Relaxed crystal structures

CdC2O4 (P21/c), relaxed in r2SCAN+rVV10:
{"group": "P2_1/c", "cell": {"a": 5.774, "b": 5.218, "c": 6.264, "beta": 121.97}, "sites": [["Cd", "2a", 0, 0, 0], ["C", "4e", 0.4566, 0.1248, 0.5371], ["O", "4e", 0.2128, 0.1978, 0.3904], ["O", "4e", 0.3711, 0.7382, 0.7668]]}
